Relaxed point defects in HgSe31Mg30Zn (Cm)

Each is one defect in a periodic cell, named by the atoms that it adds and removes. Nearby atoms may have rearranged, and its site needn't be the most stable one. Unless it was free, the lattice is the bulk crystal's, which may come from another functional.

Zn in place of one Se atom (HgMg30Se30Zn2, charge -2), loosely relaxed in r2SCAN+rVV10:
63
Lattice="0.0015 0 -10.8897 -7.7106 -7.7074 0.0011 -7.7106 7.7074 0.0011" pbc="T T T"
Mg -9.649 -1.971 -10.852
Mg -9.645 1.888 -10.868
Mg -5.815 1.909 -10.872
Se -3.901 3.844 -10.854
Mg -9.735 5.674 -10.884
Mg -13.619 -1.774 -10.809
Hg -7.895 -7.485 -10.046
Zn -9.364 -5.859 -8.352
Se -2.008 -1.986 -8.238
Se -9.712 -1.891 -8.155
Se -5.788 -1.922 -8.177
Zn -11.668 0.03 -8.168
Mg -7.737 -0.028 -8.167
Mg -3.748 0.135 -8.232
Se -13.459 1.819 -8.213
Se -9.582 1.918 -8.169
Se -5.855 1.899 -8.172
Mg -11.594 3.795 -8.197
Mg -7.715 3.911 -8.177
Se -5.694 5.658 -8.163
Mg -7.714 -3.834 -8.072
Mg -3.818 3.738 -8.09
Mg -9.639 -5.693 -5.711
Mg -5.849 -5.837 -5.522
Mg -13.55 -1.864 -5.537
Mg -5.772 -1.921 -5.47
Mg -1.922 -1.886 -5.549
Se -0.066 0.026 -5.528
Mg -9.656 1.913 -5.474
Mg -5.797 1.916 -5.467
Mg -9.669 -1.933 -5.449
Se -11.58 -0.001 -5.402
Se -7.729 -0.002 -5.434
Se -3.87 -0.01 -5.437
Se -11.568 3.831 -5.448
Se -7.73 3.86 -5.431
Se -3.884 3.853 -5.364
Se -7.681 -3.824 -5.311
Mg -7.718 7.687 -2.932
Se -5.766 -1.926 -2.761
Mg -3.868 -0.018 -2.763
Mg -11.583 3.822 -2.755
Mg -7.706 -3.862 -2.69
Se -9.661 -1.939 -2.714
Mg -11.577 -0.028 -2.719
Mg -7.722 -0.026 -2.731
Se -13.523 1.87 -2.696
Se -9.642 1.92 -2.727
Se -5.804 1.922 -2.73
Se -1.911 1.865 -2.7
Mg -7.721 3.841 -2.734
Mg -3.866 3.833 -2.689
Se -9.62 5.781 -2.683
Se -5.829 5.772 -2.697
Se -7.701 -3.882 -0.062
Se -3.963 -0.106 -0.084
Mg -2.15 1.929 -0.09
Se -11.58 3.806 -0.051
Mg -5.846 -1.977 -0.02
Se -11.541 -0.028 -0.042
Se -7.737 -0.014 -0.022
Mg -13.41 1.925 -0.006
Se -7.727 3.853 -0.028

Zn in place of one Se atom (HgMg30Se30Zn2, charge -4), loosely relaxed in r2SCAN+rVV10:
63
Lattice="0.0015 0 -10.8897 -7.7106 -7.7074 0.0011 -7.7106 7.7074 0.0011" pbc="T T T"
Mg -9.696 -1.824 -10.887
Mg -9.688 1.913 -10.865
Mg -5.764 1.929 -10.85
Mg -6.036 5.966 -10.843
Mg -9.665 5.676 -10.657
Hg -0.358 0.119 -10.341
Zn -9.229 -6.058 -8.494
Mg -7.812 -3.775 -8.252
Se -6.004 -5.844 -8.188
Mg -11.439 -3.942 -8.165
Se -9.692 -1.852 -8.182
Se -5.822 -1.911 -8.178
Zn -11.789 0.045 -8.231
Mg -7.708 -0.011 -8.175
Mg -3.612 -0.047 -8.177
Se -9.547 1.883 -8.169
Mg -7.716 3.864 -8.157
Se -5.747 5.618 -8.183
Se -5.707 1.851 -8.146
Mg -11.719 3.651 -8.137
Se -9.874 5.452 -8.017
Mg -1.911 1.885 -5.799
Mg -5.856 5.84 -5.554
Mg -5.896 -5.851 -5.495
Mg -9.689 -1.906 -5.484
Mg -5.775 -1.924 -5.488
Mg -9.683 1.919 -5.489
Mg -5.765 1.916 -5.457
Se -3.928 -3.914 -5.39
Se -7.734 -3.805 -5.428
Se -11.591 0.008 -5.404
Se -7.723 0.006 -5.434
Se -3.866 -0.028 -5.394
Se -7.714 3.81 -5.402
Se -3.855 3.844 -5.435
Mg -9.633 5.772 -5.427
Se -0.057 -0.03 -5.287
Se -9.645 -5.745 -2.754
Se -5.789 -5.725 -2.766
Mg -7.698 -3.802 -2.793
Se -9.648 -1.896 -2.753
Se -5.759 -1.87 -2.782
Mg -11.614 0.011 -2.75
Mg -3.879 -3.858 -2.705
Mg -11.567 -3.845 -2.736
Mg -7.716 0.014 -2.728
Mg -3.807 0.006 -2.716
Se -9.634 1.941 -2.735
Se -5.774 1.919 -2.73
Mg -7.708 3.856 -2.709
Se -5.791 5.735 -2.739
Se -9.644 5.756 -2.639
Mg -15.383 0.025 -2.532
Mg -9.588 -5.438 -0.156
Se -7.636 -3.583 -0.164
Mg -5.967 -5.783 -0.054
Se -11.62 0.033 -0.097
Se -3.903 -3.89 -0.01
Se -11.595 -3.79 -0.028
Mg -5.753 -1.818 -0.032
Se -3.912 0.013 -0.044
Se -7.743 0.062 -0.029
Se -7.699 3.779 -0.022

Zn in place of one Se atom (HgMg30Se30Zn2, charge +1, atomic moments summing to 0.4 μB), relaxed in r2SCAN+rVV10:
63
Lattice="0.0015 0 -10.8897 -7.7106 -7.7074 0.0011 -7.7106 7.7074 0.0011" pbc="T T T"
Se -7.723 -3.927 -10.877
Mg -5.811 -1.919 -10.886
Se -11.55 0.004 -10.872
Mg -1.992 1.966 -10.87
Se -3.847 3.833 -10.862
Se -3.833 0.024 -10.842
Hg -7.656 -7.655 -10.134
Se -5.801 -5.731 -8.247
Mg -7.67 -3.777 -8.171
Mg -3.889 -3.833 -8.191
Se -9.674 -1.998 -8.193
Se -5.841 -1.896 -8.177
Se -2.013 -1.885 -8.211
Se -13.543 -1.831 -8.225
Mg -7.775 0.013 -8.177
Zn -11.725 0.053 -8.19
Se -9.691 1.901 -8.198
Se -5.777 1.967 -8.177
Mg -7.762 3.931 -8.179
Mg -4.031 4.017 -8.158
Mg -3.992 -0.035 -8.12
Zn -1.307 1.095 -8.019
Se -0.085 0.054 -5.608
Mg -5.826 -5.799 -5.532
Se -7.762 -3.871 -5.47
Se -3.9 -3.844 -5.453
Mg -9.675 -1.915 -5.478
Mg -1.954 -1.904 -5.502
Se -11.601 0.004 -5.521
Se -7.748 0.008 -5.461
Mg -9.679 1.938 -5.481
Mg -5.831 1.937 -5.453
Se -3.886 3.849 -5.471
Se -7.746 3.879 -5.467
Mg -5.852 5.835 -5.54
Mg -5.831 -1.924 -5.439
Se -3.905 0.004 -5.421
Mg -2.011 1.941 -5.366
Mg -0.017 0.01 -2.97
Mg -3.877 -3.844 -2.773
Mg -11.585 0.007 -2.753
Se -5.835 -5.813 -2.73
Mg -7.739 -3.856 -2.727
Se -9.673 -1.936 -2.733
Se -5.818 -1.929 -2.71
Se -1.916 -1.869 -2.697
Mg -7.747 0.009 -2.746
Mg -3.898 0.004 -2.705
Se -9.668 1.938 -2.743
Se -5.806 1.945 -2.717
Se -1.925 1.896 -2.668
Mg -7.742 3.868 -2.743
Mg -3.882 3.857 -2.741
Se -5.817 5.813 -2.745
Se -3.878 -3.837 -0.063
Mg -13.366 1.996 -0.06
Mg -13.423 -1.954 -0.043
Mg -2.039 -2.009 -0.008
Mg -9.635 -1.921 -0.007
Se -7.716 -0.002 -0.015
Mg -9.635 1.927 -0.015
Mg -5.815 1.93 -0.001
Se -7.726 3.902 -0.011

Zn in place of one Se atom (HgMg30Se30Zn2, charge +3, atomic moments summing to 0.4 μB), loosely relaxed in r2SCAN+rVV10:
63
Lattice="0.0015 0 -10.8897 -7.7106 -7.7074 0.0011 -7.7106 7.7074 0.0011" pbc="T T T"
Se -7.793 -3.942 -10.858
Se -3.917 -3.807 -10.882
Se -11.65 0.031 -10.838
Se -3.796 0.068 -10.842
Se -3.921 3.899 -10.839
Hg -7.842 -7.549 -10.52
Se -5.929 -5.798 -8.224
Mg -3.896 -3.849 -8.157
Mg -7.628 -3.738 -8.187
Se -9.708 -1.987 -8.201
Se -5.827 -1.907 -8.194
Se -13.634 -1.757 -8.235
Se -1.935 -1.81 -8.209
Mg -4.007 -0.102 -8.18
Zn -11.573 0.007 -8.19
Mg -7.772 0.027 -8.178
Se -9.713 1.926 -8.203
Se -5.739 1.972 -8.197
Mg -7.768 3.871 -8.189
Mg -4.106 4.088 -8.15
Zn -0.023 0.002 -7.849
Se -11.633 0.014 -5.553
Mg -5.812 -5.761 -5.465
Se -7.801 -3.888 -5.514
Se -3.92 -3.823 -5.474
Mg -9.684 -1.891 -5.468
Mg -5.842 -1.898 -5.458
Se -7.752 0.018 -5.474
Se -3.843 0.069 -5.523
Mg -9.688 1.946 -5.47
Mg -5.845 1.946 -5.464
Se -7.753 3.898 -5.484
Se -3.882 3.853 -5.511
Mg -5.837 5.815 -5.457
Mg -1.987 -1.923 -5.449
Se -0.097 0.062 -5.438
Mg -1.993 1.968 -5.237
Mg -3.893 -3.836 -2.757
Mg -11.591 0.025 -2.763
Mg -7.758 3.862 -2.758
Mg -3.919 3.893 -2.751
Se -5.842 -5.784 -2.701
Mg -7.748 -3.827 -2.75
Se -9.694 -1.922 -2.732
Se -5.821 -1.91 -2.73
Se -1.952 -1.873 -2.694
Mg -7.763 0.027 -2.75
Mg -3.909 0.017 -2.746
Mg -0.021 0.01 -2.741
Se -1.951 1.927 -2.665
Se -9.696 1.95 -2.739
Se -5.806 1.953 -2.729
Se -5.831 5.827 -2.726
Mg -2.148 2.12 -0.124
Mg -5.748 5.739 -0.063
Mg -5.664 -5.64 -0.043
Mg -2.09 -2.041 -0.033
Mg -9.681 -1.875 -0.024
Mg -5.845 -1.884 -0.021
Se -7.745 0.012 -0.008
Mg -9.672 1.939 -0.028
Mg -5.857 1.948 -0.023
Se -7.759 3.935 -0.016

Zn in place of one Se atom (HgMg30Se30Zn2, charge -1, atomic moments summing to 0.4 μB), loosely relaxed in r2SCAN+rVV10:
63
Lattice="0.0015 0 -10.8897 -7.7106 -7.7074 0.0011 -7.7106 7.7074 0.0011" pbc="T T T"
Mg -9.632 -1.963 -10.868
Mg -2.03 -2.012 -10.876
Mg -9.631 1.91 -10.883
Mg -5.809 1.919 -10.871
Mg -13.584 -1.78 -10.844
Se -3.881 3.846 -10.846
Hg -7.837 -7.479 -10.069
Zn -9.384 -6.031 -8.311
Se -13.412 -1.98 -8.168
Se -1.995 -1.978 -8.227
Se -9.681 -1.926 -8.165
Se -5.818 -1.94 -8.179
Zn -11.685 -0.002 -8.173
Mg -7.743 -0.017 -8.161
Mg -3.867 0.013 -8.155
Se -13.429 1.872 -8.231
Se -9.636 1.881 -8.18
Se -5.829 1.918 -8.166
Mg -11.575 3.819 -8.197
Mg -7.727 3.915 -8.17
Mg -7.716 -3.862 -8.139
Mg -3.859 3.806 -8.088
Mg -1.983 1.952 -5.618
Mg -5.837 -5.831 -5.536
Mg -9.661 -1.938 -5.458
Mg -5.805 -1.936 -5.454
Mg -1.923 -1.885 -5.534
Se -11.574 -0.006 -5.456
Se -0.058 0.029 -5.539
Mg -9.664 1.922 -5.476
Mg -5.846 5.837 -5.53
Se -3.868 -3.866 -5.445
Se -7.706 -3.849 -5.392
Se -7.737 -0.001 -5.434
Se -3.901 -0.03 -5.407
Mg -5.808 1.922 -5.45
Se -7.736 3.857 -5.436
Se -3.887 3.857 -5.377
Mg -7.71 7.689 -2.939
Mg -11.576 3.834 -2.759
Mg -7.711 -3.871 -2.72
Se -9.657 -1.941 -2.721
Se -5.79 -1.943 -2.744
Se -1.913 -1.909 -2.677
Mg -11.567 -0.019 -2.734
Mg -7.729 -0.018 -2.727
Mg -3.884 -0.015 -2.729
Se -13.515 1.873 -2.721
Se -9.644 1.919 -2.734
Se -5.814 1.929 -2.72
Se -1.912 1.876 -2.714
Mg -3.868 3.836 -2.692
Mg -7.726 3.859 -2.725
Se -5.802 5.788 -2.711
Mg -2.079 1.974 -0.095
Se -11.58 3.828 -0.059
Se -7.688 -3.891 -0.048
Mg -5.822 -1.952 -0.023
Se -3.929 -0.053 -0.038
Se -11.509 -0.026 0.001
Se -7.725 -0.011 -0.011
Mg -13.376 1.916 -0.037
Se -7.724 3.871 -0.006

Se in place of one Mg atom (HgMg29Se32Zn, charge -2), loosely relaxed in r2SCAN+rVV10:
63
Lattice="0.0015 0 -10.8897 -7.7106 -7.7074 0.0011 -7.7106 7.7074 0.0011" pbc="T T T"
Mg -7.733 -3.875 -8.265
Mg -3.876 -3.865 -8.255
Se -13.374 -2.01 -8.264
Se -9.657 -1.88 -8.262
Se -5.833 -1.911 -8.26
Zn -11.608 -0.005 -8.27
Mg -7.74 0.002 -8.261
Mg -3.874 0.004 -8.26
Se -9.656 1.883 -8.262
Se -5.835 1.915 -8.261
Se -13.373 2.011 -8.256
Mg -7.735 3.872 -8.263
Mg -3.872 3.862 -8.262
Se -2.07 -2.037 -8.245
Hg -0.016 0.003 -8.249
Se -2.064 2.038 -8.243
Se -0.039 0 -5.664
Se -7.734 -3.846 -5.555
Se -11.584 0 -5.589
Se -3.895 -0.002 -5.55
Se -7.736 3.848 -5.555
Mg -5.818 -5.799 -5.498
Se -3.886 -3.857 -5.533
Mg -9.675 -1.929 -5.537
Mg -5.808 -1.933 -5.531
Mg -1.948 -1.917 -5.482
Se -7.738 0.001 -5.543
Mg -9.675 1.929 -5.538
Mg -5.808 1.934 -5.531
Mg -1.95 1.92 -5.494
Se -3.888 3.86 -5.543
Mg -5.818 5.801 -5.502
Se -5.738 -5.721 -2.807
Mg -7.733 -3.934 -2.819
Mg -3.878 -3.853 -2.817
Se -2.008 -1.985 -2.811
Se -9.64 -1.904 -2.818
Se -5.831 -1.908 -2.814
Mg -11.661 -0.002 -2.82
Mg -7.741 -0.002 -2.818
Mg -3.804 -0.005 -2.817
Se -9.647 1.905 -2.817
Se -5.835 1.901 -2.815
Se -2.011 1.982 -2.815
Mg -7.735 3.931 -2.818
Mg -3.88 3.853 -2.822
Se -5.749 5.727 -2.812
Mg -5.808 -5.791 -0.127
Se -3.881 -3.853 -0.101
Se -7.736 -3.841 -0.083
Mg -9.667 -1.925 -0.096
Mg -5.806 -1.929 -0.099
Mg -1.952 -1.923 -0.139
Se -11.566 0.002 -0.052
Se -7.729 0.005 -0.093
Se -3.886 0.001 -0.08
Mg -9.666 1.932 -0.095
Mg -5.804 1.938 -0.099
Mg -1.947 1.927 -0.141
Se -7.736 3.853 -0.081
Se -3.876 3.854 -0.099
Mg -5.808 5.801 -0.14
Se -0.027 -0.003 -0.018

Se in place of one Mg atom (HgMg29Se32Zn, charge +1, atomic moments summing to 0.7 μB), loosely relaxed in r2SCAN+rVV10:
63
Lattice="0.0015 0 -10.8897 -7.7106 -7.7074 0.0011 -7.7106 7.7074 0.0011" pbc="T T T"
Se -7.737 0.009 -10.87
Se -11.635 0.009 -10.848
Hg -0.003 -0.002 -9.863
Mg -7.768 -3.888 -8.168
Se -5.744 -1.994 -8.205
Se -1.992 -1.977 -8.201
Se -13.465 -1.945 -8.219
Se -9.651 -1.856 -8.198
Zn -11.685 -0.083 -8.155
Mg -7.694 -0.042 -8.181
Mg -3.838 0.036 -8.172
Se -13.437 1.936 -8.2
Se -5.851 1.902 -8.196
Se -9.747 1.972 -8.189
Se -1.984 1.968 -8.227
Se -11.549 3.804 -8.188
Mg -7.704 3.889 -8.159
Mg -3.868 3.861 -8.189
Se -0.02 0 -5.593
Mg -5.831 -5.814 -5.461
Se -7.728 -3.854 -5.461
Mg -9.671 -1.93 -5.464
Mg -1.919 -1.894 -5.463
Se -11.584 0.002 -5.496
Se -7.734 0.002 -5.505
Se -3.878 -0.004 -5.464
Mg -5.799 1.934 -5.459
Mg -1.916 1.893 -5.521
Se -7.736 3.854 -5.451
Mg -5.832 5.813 -5.51
Mg -5.796 -1.936 -5.441
Mg -9.673 1.929 -5.422
Se -3.878 3.855 -5.45
Se -3.878 -3.859 -5.3
Mg -0.02 0.002 -3.041
Mg -3.877 -3.851 -2.76
Mg -7.736 0.002 -2.755
Mg -3.876 3.853 -2.77
Se -5.858 -5.839 -2.69
Mg -7.741 -3.855 -2.743
Se -9.667 -1.921 -2.726
Se -5.831 -1.901 -2.731
Se -1.893 -1.866 -2.69
Mg -11.595 -0.005 -2.734
Mg -3.876 0.009 -2.745
Se -9.643 1.9 -2.724
Se -5.807 1.93 -2.727
Se -1.915 1.894 -2.697
Mg -7.729 3.861 -2.736
Se -5.836 5.82 -2.691
Se -3.879 -3.849 -0.206
Se -3.877 3.855 -0.061
Mg -5.704 -5.681 -0.038
Se -7.725 -3.901 -0.007
Mg -2.049 -2.017 -0.035
Mg -9.664 -1.918 -0.015
Mg -5.808 -1.922 -0.044
Se -3.834 -0.002 -0.008
Mg -9.667 1.924 -0.045
Mg -5.809 1.928 -0.019
Mg -2.045 2.021 -0.016
Se -7.738 3.908 -0.001
Mg -5.7 5.683 -0.015

Se in place of one Hg atom (Mg30Se32Zn, charge +2), loosely relaxed in r2SCAN+rVV10:
63
Lattice="0.0015 0 -10.8897 -7.7106 -7.7074 0.0011 -7.7106 7.7074 0.0011" pbc="T T T"
Se -11.681 -0.002 -10.842
Se -7.692 7.588 -8.654
Se -13.55 1.837 -8.252
Se -1.896 1.869 -8.263
Se -9.576 5.84 -8.264
Mg -7.74 -3.852 -8.183
Mg -3.932 -3.915 -8.22
Se -5.789 -1.953 -8.216
Se -9.723 -1.919 -8.216
Zn -11.546 0.016 -8.161
Mg -7.747 -0.01 -8.198
Mg -3.901 0.004 -8.187
Se -9.705 1.923 -8.217
Se -5.794 1.942 -8.216
Mg -7.733 3.806 -8.181
Mg -3.813 3.781 -8.221
Se -5.88 5.852 -8.248
Mg -5.856 -5.827 -5.479
Se -7.743 -3.861 -5.48
Se -3.883 -3.852 -5.527
Mg -9.674 -1.922 -5.474
Mg -5.816 -1.923 -5.474
Mg -1.915 -1.886 -5.463
Se -11.604 0.003 -5.519
Se -7.742 -0.003 -5.494
Se -3.872 0 -5.482
Se -0.028 -0.004 -5.462
Mg -9.669 1.92 -5.47
Mg -5.819 1.921 -5.472
Mg -1.913 1.883 -5.485
Se -7.744 3.86 -5.475
Se -3.899 3.861 -5.526
Mg -5.852 5.824 -5.462
Mg -0.033 0.001 -2.975
Mg -7.743 -3.851 -2.756
Mg -3.89 -3.857 -2.783
Mg -7.746 -0.003 -2.774
Mg -3.889 -0.001 -2.76
Mg -7.742 3.844 -2.754
Mg -3.888 3.849 -2.783
Se -5.843 -5.821 -2.686
Se -9.688 -1.934 -2.739
Se -5.808 -1.938 -2.742
Se -1.923 -1.899 -2.692
Mg -11.594 0 -2.745
Se -9.688 1.928 -2.737
Se -5.808 1.931 -2.742
Se -1.927 1.898 -2.694
Se -5.843 5.819 -2.686
Mg -5.701 -5.67 -0.031
Se -7.742 -3.932 -0.014
Se -3.889 -3.858 -0.028
Mg -2.072 -2.049 -0.045
Mg -9.672 -1.916 -0.034
Mg -5.821 -1.92 -0.039
Se -7.741 -0.005 -0.03
Se -3.797 -0.003 -0.019
Mg -9.666 1.913 -0.036
Mg -5.825 1.916 -0.041
Mg -2.079 2.049 -0.04
Se -7.742 3.929 -0.016
Se -3.896 3.855 -0.026
Mg -5.706 5.671 -0.034

Se in place of one Hg atom (Mg30Se32Zn, charge -2), loosely relaxed in r2SCAN+rVV10:
63
Lattice="0.0015 0 -10.8897 -7.7106 -7.7074 0.0011 -7.7106 7.7074 0.0011" pbc="T T T"
Mg -9.671 -1.927 -10.874
Mg -5.8 -1.935 -10.884
Se -11.572 0.001 -10.879
Mg -9.671 1.929 -10.873
Mg -5.799 1.937 -10.884
Mg -5.834 -5.815 -10.847
Mg -1.908 -1.886 -10.849
Mg -1.91 1.889 -10.848
Mg -5.836 5.817 -10.847
Mg -7.746 -3.911 -8.178
Mg -11.57 -3.846 -8.169
Se -13.427 -1.966 -8.172
Se -2.004 -1.986 -8.171
Se -9.66 -1.871 -8.172
Se -5.828 -1.911 -8.174
Zn -11.756 0.002 -8.172
Mg -7.739 0 -8.173
Mg -3.798 0.001 -8.179
Se -9.659 1.872 -8.172
Se -5.828 1.912 -8.174
Se -13.427 1.969 -8.171
Se -2.004 1.988 -8.171
Mg -11.57 3.847 -8.169
Mg -7.746 3.913 -8.178
Mg -5.833 -5.822 -5.502
Mg -9.673 -1.929 -5.471
Mg -5.795 -1.936 -5.467
Mg -1.908 -1.887 -5.504
Se -11.571 0 -5.456
Mg -9.674 1.931 -5.471
Mg -5.794 1.938 -5.466
Mg -1.908 1.889 -5.503
Mg -5.834 5.823 -5.502
Se -3.875 -3.852 -5.42
Se -7.729 -3.841 -5.45
Se -7.729 0.001 -5.439
Se -3.888 0.001 -5.449
Se -0.02 0.001 -5.362
Se -7.729 3.842 -5.449
Se -3.875 3.854 -5.42
Se -5.777 -5.751 -2.729
Mg -7.734 -3.872 -2.731
Mg -3.876 -3.855 -2.732
Se -1.98 -1.957 -2.731
Se -9.65 -1.915 -2.728
Se -5.815 -1.916 -2.73
Mg -11.607 0.001 -2.73
Mg -7.736 0.001 -2.731
Mg -3.857 0.001 -2.734
Mg -0.021 0 -2.716
Se -9.649 1.917 -2.728
Se -5.816 1.918 -2.73
Se -1.978 1.958 -2.731
Mg -7.734 3.875 -2.731
Mg -3.876 3.857 -2.733
Se -5.776 5.752 -2.729
Se -0.009 0.002 -0.074
Se -3.875 -3.85 -0.043
Se -7.731 -3.838 -0.012
Se -7.732 0.001 -0.022
Se -3.899 0.001 -0.016
Se -7.732 3.838 -0.012
Se -3.874 3.852 -0.043

Se in place of one Hg atom (Mg30Se32Zn, charge +1, atomic moments summing to 0.6 μB), loosely relaxed in r2SCAN+rVV10:
63
Lattice="0.0015 0 -10.8897 -7.7106 -7.7074 0.0011 -7.7106 7.7074 0.0011" pbc="T T T"
Se -11.617 -0.006 -10.86
Mg -13.415 1.97 -10.831
Mg -9.737 5.656 -10.835
Se -7.426 7.398 -9.249
Se -1.922 1.905 -8.276
Mg -3.746 3.718 -8.253
Se -5.893 5.885 -8.26
Mg -7.731 -3.896 -8.173
Mg -3.887 -3.864 -8.179
Se -2.036 -2.032 -8.165
Se -9.749 -1.902 -8.204
Se -5.843 -1.92 -8.202
Mg -7.741 -0.011 -8.192
Mg -3.848 -0.01 -8.175
Zn -11.538 0.078 -8.153
Se -9.662 1.872 -8.195
Se -13.394 1.961 -8.167
Se -5.799 1.96 -8.206
Mg -7.782 3.82 -8.161
Se -0.044 0.009 -5.569
Mg -1.93 1.896 -5.551
Mg -5.849 -5.817 -5.468
Se -7.758 -3.858 -5.463
Mg -9.68 -1.92 -5.472
Mg -5.817 -1.925 -5.475
Mg -1.933 -1.895 -5.467
Se -11.605 -0.004 -5.483
Se -7.747 -0.001 -5.47
Se -3.881 0.013 -5.462
Mg -9.681 1.929 -5.463
Mg -5.825 1.924 -5.472
Se -7.74 3.863 -5.451
Se -3.943 3.901 -5.541
Se -3.898 -3.855 -5.419
Mg -5.885 5.858 -5.443
Mg -0.051 0.016 -3.045
Mg -7.748 -0.004 -2.761
Mg -3.903 3.863 -2.799
Se -5.87 -5.842 -2.652
Mg -7.742 -3.856 -2.741
Mg -3.893 -3.855 -2.745
Se -9.686 -1.939 -2.736
Se -5.817 -1.932 -2.735
Se -1.904 -1.877 -2.659
Mg -11.594 0.005 -2.73
Mg -3.887 -0.007 -2.744
Se -9.679 1.925 -2.734
Se -5.808 1.934 -2.736
Se -1.949 1.914 -2.714
Mg -7.753 3.846 -2.735
Se -5.857 5.825 -2.706
Se -3.896 -3.861 -0.064
Se -3.939 3.893 -0.059
Mg -5.778 5.749 -0.072
Se -7.742 -3.944 -0.006
Mg -9.667 -1.921 -0.018
Mg -5.813 -1.934 -0.023
Se -7.73 -0.018 -0.034
Se -3.792 -0.006 -0.012
Mg -9.668 1.91 -0.022
Mg -5.824 1.91 -0.02
Mg -2.121 2.086 -0.036
Se -7.743 3.874 -0.002

Se in place of one Zn atom (HgMg30Se32, charge -2), loosely relaxed in r2SCAN+rVV10:
63
Lattice="0.0015 0 -10.8897 -7.7106 -7.7074 0.0011 -7.7106 7.7074 0.0011" pbc="T T T"
Mg -13.277 -1.968 -10.765
Mg -13.296 2.016 -10.841
Hg -0.1 0.007 -10.089
Se -13.512 -0.075 -8.344
Se -5.774 -5.241 -8.209
Mg -11.378 -3.959 -8.167
Mg -7.84 -3.752 -8.192
Se -9.647 -1.927 -8.204
Se -1.899 -1.897 -8.219
Se -5.776 -1.844 -8.193
Mg -7.767 -0.004 -8.18
Mg -3.825 -0.005 -8.187
Se -5.775 1.825 -8.186
Se -9.661 1.91 -8.2
Se -1.89 1.882 -8.213
Mg -7.875 3.735 -8.184
Mg -11.412 3.944 -8.178
Se -5.778 5.153 -8.146
Mg -13.508 1.877 -5.585
Mg -9.572 -5.835 -5.483
Mg -13.509 -1.888 -5.546
Mg -9.693 -1.896 -5.506
Mg -5.791 -1.939 -5.483
Se -3.85 -0.002 -5.455
Mg -9.694 1.893 -5.499
Mg -5.792 1.943 -5.481
Mg -9.575 5.832 -5.495
Se -7.724 -3.839 -5.427
Se -3.83 -3.812 -5.411
Se -15.415 -0.002 -5.377
Se -11.593 -0.003 -5.379
Se -7.716 -0.001 -5.447
Se -7.735 3.833 -5.412
Se -3.817 3.8 -5.39
Mg -7.73 -3.85 -2.755
Se -9.618 -1.953 -2.751
Mg -15.401 0.002 -2.825
Mg -11.584 0.003 -2.805
Mg -7.74 0.005 -2.752
Mg -3.872 0.005 -2.755
Mg -11.558 3.857 -2.757
Se -5.84 -5.758 -2.667
Mg -11.558 -3.848 -2.741
Se -5.786 -1.914 -2.74
Se -1.919 -1.873 -2.705
Se -5.786 1.922 -2.735
Se -1.916 1.879 -2.699
Se -9.617 1.964 -2.748
Mg -7.729 3.86 -2.743
Se -5.839 5.768 -2.645
Se -11.541 0.018 -0.243
Se -7.721 -3.885 -0.064
Se -3.817 -3.79 -0.085
Mg -2 -1.933 -0.052
Se -3.816 3.806 -0.074
Mg -9.67 -1.875 -0.003
Mg -5.813 -1.928 -0.008
Se -7.714 0.008 -0.042
Se -3.888 0.006 -0.042
Mg -9.67 1.895 0.002
Mg -5.811 1.947 -0.001
Mg -1.994 1.941 -0.048
Se -7.715 3.909 -0.05

Se in place of one Zn atom (HgMg30Se32, charge -1, atomic moments summing to 0.7 μB), loosely relaxed in r2SCAN+rVV10:
63
Lattice="0.0015 0 -10.8897 -7.7106 -7.7074 0.0011 -7.7106 7.7074 0.0011" pbc="T T T"
Mg -9.697 -1.882 -10.853
Mg -9.699 1.886 -10.852
Hg -0.086 0.003 -10.054
Se -13.323 -0.027 -8.33
Se -9.588 -5.825 -8.231
Se -5.759 -5.232 -8.198
Mg -11.377 -3.963 -8.163
Mg -7.849 -3.741 -8.183
Se -9.658 -1.919 -8.186
Se -5.773 -1.847 -8.192
Mg -7.766 -0.001 -8.167
Mg -3.824 -0.001 -8.188
Se -5.774 1.846 -8.189
Se -9.662 1.911 -8.186
Mg -7.864 3.736 -8.182
Mg -11.392 3.957 -8.168
Se -5.757 5.206 -8.181
Se -9.593 5.818 -8.234
Mg -9.556 -5.836 -5.509
Mg -13.463 -1.946 -5.491
Mg -9.695 -1.878 -5.49
Mg -5.784 -1.928 -5.481
Se -15.348 -0.002 -5.534
Se -3.826 -0.001 -5.46
Mg -13.463 1.94 -5.511
Mg -9.697 1.875 -5.489
Mg -5.783 1.928 -5.479
Mg -9.558 5.834 -5.514
Se -7.725 -3.83 -5.421
Se -3.813 -3.803 -5.407
Se -7.713 0 -5.437
Se -7.728 3.827 -5.418
Se -3.81 3.799 -5.401
Se -11.597 -0.002 -5.347
Mg -15.379 0.001 -2.954
Mg -7.743 -3.829 -2.751
Mg -3.838 -3.832 -2.759
Mg -11.615 0.001 -2.759
Mg -3.869 0.002 -2.759
Mg -3.836 3.833 -2.754
Se -5.844 -5.761 -2.687
Se -9.658 -1.929 -2.703
Se -5.787 -1.915 -2.735
Se -1.888 -1.86 -2.718
Mg -7.741 0.001 -2.743
Se -9.659 1.932 -2.702
Se -5.787 1.918 -2.733
Se -1.886 1.862 -2.716
Mg -7.745 3.832 -2.747
Se -5.844 5.761 -2.682
Se -7.737 -3.875 -0.062
Se -3.829 -3.795 -0.082
Mg -2.003 -1.952 -0.058
Se -11.696 0.001 -0.091
Mg -1.999 1.954 -0.056
Se -3.828 3.797 -0.078
Se -7.737 3.881 -0.059
Mg -5.673 -5.601 -0.012
Mg -5.817 -1.913 -0.005
Se -7.745 0.003 -0.029
Se -3.866 0.002 -0.044
Mg -5.816 1.919 -0.002
Mg -5.671 5.607 -0.001
